Relaxed surfaces of Pt2Si (I4/mmm)

Miller indices refer to the conventional cell with roughly a = 3.9 Å, c = 6.0 Å. A slab's termination, or an adsorbate's site, needn't be the most stable one. Unless it was free, the lattice is the bulk crystal's, which may come from another functional.

A (001) slab (10 Pt and 5 Si atoms), relaxed in r2SCAN with the first 6 atoms held:
15
Lattice="3.9452 0 0 0 3.9452 0 0 0 27.612" pbc="T T F"
Si 0 0 11.574
Pt 1.973 0 13.062
Pt 0 1.973 13.062
Si 1.973 1.973 14.55
Pt 1.973 0 16.038
Pt 0 1.973 16.038
Pt 1.973 0 7.212
Pt 0 1.973 7.212
Si 1.973 1.973 8.552
Pt 1.973 0 10.127
Pt 0 1.973 10.127
Si 0 0 17.545
Pt 1.973 0 19.06
Pt 0 1.973 19.06
Si 1.973 1.973 20.461
